Relaxed structures: amorphous Zr86Ti14 oxide

A learned potential made each cell by melting and quenching, and DFT then relaxed it at 0 K.

A cell of the glass, with its volume free (O68Ti5Zr29), relaxed in r2SCAN+rVV10:
102
Lattice="10.8279 0 0 0 10.8279 0 0 0 10.8279" pbc="T T T"
O 4.036 4.074 0.006
O 4.753 9.391 0.015
O 0.221 2.611 0.234
O 9.059 4.477 0.331
O 7.092 7.698 0.28
O 1.383 0.232 0.55
O 5.856 2.043 0.572
O 1.732 5.543 0.68
Ti 8.708 8.777 0.701
O 9.464 7 0.795
Zr 3.848 7.854 0.838
Zr 5.725 4.086 1.258
Ti 0.883 9.581 1.523
O 7.47 9.989 1.585
O 2.231 3.078 1.659
O 4.469 6.005 1.714
O 1.93 8.112 1.73
Zr 7.643 1.23 1.773
Zr 0.553 1.89 2.063
O 6.999 5.566 2.091
O 9.963 9.209 2.138
Ti 8.727 4.605 2.154
O 9.541 0.948 2.421
O 7.467 3.207 2.379
Zr 2.812 4.862 2.419
O 5.023 8.432 2.54
O 10.115 3.458 2.669
O 4.573 3.56 2.907
O 1.013 10.809 3.028
O 6.098 0.911 3.112
Zr 5.697 6.653 3.425
O 9.484 5.61 3.556
O 7.498 7.901 3.553
Zr 6.439 9.656 3.552
Ti 9.877 10.23 3.737
O 1.55 5.11 3.955
O 1.062 2.445 4.064
O 3.979 5.761 4.201
O 8.249 10.439 4.242
Zr 5.091 2.254 4.33
O 3.799 0.792 4.549
O 10.37 8.459 4.503
Zr 10.669 4.095 4.612
Zr 1.832 0.795 4.834
Zr 8.867 7.061 4.872
O 6.854 5.872 5.09
O 5.189 8.059 5.148
O 2.404 9.584 5.075
O 10.779 10.746 5.395
O 6.004 10.445 5.458
O 6.588 2.456 5.757
O 3.73 3.303 5.821
Zr 2.878 5.271 5.786
O 9.625 2.643 5.936
O 9.289 5.172 5.999
Zr 0.861 8.753 6.135
Zr 4.166 9.65 6.089
O 7.81 8.077 6.332
O 1.012 4.58 6.351
O 2.218 7.241 6.379
Zr 7.852 3.877 6.733
Zr 6.123 6.926 6.732
O 10.245 7.352 6.728
O 1.584 1.331 6.789
Zr 6.606 0.771 7.011
Zr 9.997 0.954 7.005
O 8.373 10.537 7.148
O 4.512 0.59 7.166
O 4.196 6.051 7.321
O 6.409 4.978 7.544
Zr 3.305 2.172 7.605
O 2.486 9.527 7.739
Zr 10.645 5.492 7.752
O 5.033 8.62 7.766
O 10.772 9.688 7.827
Zr 8.966 8.579 7.949
O 7.987 2.2 8.071
Zr 3.062 7.621 8.371
O 3.014 4 8.49
O 8.881 4.575 8.49
O 5.318 2.678 8.569
O 7.191 7.286 8.592
O 1.389 6.499 8.79
O 10.568 1.191 8.91
Zr 4.847 4.814 8.997
O 6.332 0.173 9.074
O 0.454 4.086 9.125
O 9.775 6.92 9.186
Zr 1.287 10.597 9.346
O 2.42 1.551 9.39
Zr 6.18 8.923 9.634
Ti 6.517 1.857 9.742
Zr 9.61 2.955 9.704
O 4.435 6.83 9.835
O 8.326 9.389 9.772
O 2.298 8.441 10.129
Zr 8.094 6.108 10.208
O 6.542 4.667 10.255
Zr 2.035 3.485 10.365
Zr 0.63 7.077 10.616
O 8.227 1.758 10.676
O 10.766 9.103 10.685

A cell of the glass, with its volume free (O68Ti5Zr29), relaxed in r2SCAN+rVV10:
102
Lattice="10.7763 0 0 0 10.7763 0 0 0 10.7763" pbc="T T T"
O 0.924 1.281 0.177
Zr 2.755 2.111 0.282
O 6.486 2.957 0.524
Zr 4.997 10.118 0.499
O 9.064 8.488 0.596
O 2.304 7.952 0.658
O 9.303 0.387 0.752
Zr 3.983 6.879 0.797
Zr 7.259 7.13 0.99
Zr 0.286 7.707 0.952
O 8.58 5.659 1.271
O 10.522 4.068 1.418
O 6.669 0.362 1.455
O 3.771 0.601 1.644
Zr 10.538 2.008 1.684
O 4.752 8.619 1.888
O 3.265 5.27 1.965
O 8.536 2.433 2.075
O 1.94 2.559 2.239
Zr 8.755 9.916 2.247
O 4.582 2.952 2.289
O 5.609 6.427 2.253
O 0.757 6.34 2.382
Zr 6.6 2.152 2.698
O 6.712 4.278 2.73
O 10.519 8.896 2.655
Ti 4.916 4.709 2.832
O 7.547 8.208 2.788
Zr 8.83 4.431 2.931
Zr 1.409 4.638 2.955
O 10.327 0.55 3.168
Zr 3.459 1.478 3.452
O 10.482 3.239 3.663
O 7.855 0.428 3.764
Zr 5.573 8.022 3.827
O 9.307 5.918 4.105
O 5.393 1.442 4.258
O 3.871 7.116 4.342
Zr 0.63 9.797 4.271
O 2.466 10.7 4.341
O 7.755 3.168 4.53
O 4.692 4.38 4.591
O 4.829 9.733 4.612
Zr 9.367 1.75 4.79
O 2.081 5.209 4.839
O 2.509 2.58 5.006
O 6.647 6.25 5.138
Zr 8.475 7.337 5.157
O 7.114 8.891 5.218
Zr 6.61 0.054 5.412
O 10.033 8.703 5.374
O 0.138 0.463 5.617
O 1.785 8.516 5.566
Ti 2.752 6.759 5.709
Zr 6.468 4.31 5.796
Ti 3.375 3.91 6.015
Zr 3.478 9.879 6.153
O 10.219 2.889 6.265
O 8.054 1.24 6.368
Zr 1.198 1.875 6.689
O 4.916 3.039 6.727
O 3.749 5.622 6.832
O 8.152 4.466 6.884
O 3.99 8.081 6.896
O 5.335 10.644 7.009
O 9.106 6.982 7.063
O 2.974 0.835 7.181
Zr 0.245 8.16 7.151
O 1.318 6.525 7.301
O 2.157 3.587 7.422
O 5.995 5.268 7.904
Zr 8.985 2.851 7.956
Ti 7.819 5.99 8.115
O 6.725 7.683 8.109
O 1.851 9.246 8.123
Zr 4.811 1.414 8.234
O 0.036 1.426 8.253
Zr 4.748 6.934 8.331
O 6.776 2.426 8.629
O 10.412 4.35 8.57
O 10 9.096 8.599
Zr 1.627 5.041 8.87
O 8.351 0.051 9.157
Zr 8.051 8.773 9.241
O 7.926 4.483 9.363
O 3.353 6.027 9.582
Zr 10.376 0.157 9.7
O 5.791 0.425 9.747
O 4.234 2.826 9.658
O 8.484 6.766 9.693
Zr 5.909 4.046 9.756
Ti 2.436 9.284 9.818
O 4.234 8.476 9.901
O 3.231 0.176 9.971
O 9.271 2.496 10.101
O 0.367 6.223 10.265
O 1.841 3.738 10.357
Zr 9.682 4.772 10.434
Zr 7.515 1.36 10.536
O 5.746 6.065 10.529
O 0.762 9.508 10.611
O 6.697 8.833 10.744
